Monoclinic LuCuSSe from first principles

This crystal was derived from ScCuSSe (C2/m; itself a constructed crystal) by replacing Sc by Lu.

Method
r2SCAN: meta-GGA DFT (VASP), gave the structure
HSE06: hybrid DFT (VASP), relaxed for itself
PBEsol: plane-wave DFT (GPAW), relaxed for itself
PET-OMAD-S: machine-learned potential, relaxed for itself

Computing times, on virtual CPUs of a shared Intel Xeon server
Method | k-points | One run
r2SCAN (VASP) | 10×7×10 | not given
r2SCAN (GPAW) | 10×7×10 | 15 min on 8 CPUs
PBEsol (GPAW) | 10×7×10 | 4.7 min on 8 CPUs
OFR2 (VASP) | 10×7×10 | not given
HSE06 (VASP) | 4×3×4 | not given
PET-OMAD-S | n/a | under 1 s on 1 CPU
One run is the wall time to compute the 8-atom cell from scratch, at fixed geometry with those k-points, plus any analysis of its bands, orbitals and charges, which differs between methods. Semilocal runs correct the energies, forces and stresses of HSE06 (VASP) for a coarse k-mesh, and a single run's time leaves them out.

The formation energy's elemental references include the S8 molecule. The HSE06 k-mesh is coarse, which can put its gap about 0.05 eV off.

Structure
The crystal is monoclinic (C2/m). Its primitive cell in fractional coordinates:
a, b, c = 3.885, 6.837, 7.336 Å; α, β, γ = 115.07°, 105.35°, 90°
S 0.3697 0.6872 0.7393
S 0.6303 0.3128 0.2607
Lu 0.2491 0.2585 0.4982
Lu 0.7509 0.7415 0.5018
Cu 0.0659 0.3968 0.1318
Cu 0.9341 0.6032 0.8682
Se 0.1251 0.8022 0.2501
Se 0.8749 0.1978 0.7499

Stability
At 0 K, PET-OMAD-S finds no imaginary vibration in a supercell of 32 atoms.

Properties
Property | r2SCAN | HSE06 | PBEsol | PET-OMAD-S
Band gap (eV) | 1.57 | 2.34 | 1.06 | n/a
Formation energy (eV/atom) | −1.465 | −1.471 | −1.281 | −1.192
Volume per atom (Å³) | 21.10 | 21.60 | 20.35 | 20.27
Bulk modulus (GPa) | n/a | n/a | n/a | 59
Harmonic-mean electron mass (m_e) | 0.944 | n/a | n/a | n/a
Harmonic-mean hole mass (m_e) | 0.40 | n/a | n/a | n/a

In r2SCAN the gap is indirect; the valence edge is mainly Cu d, Se p and S p.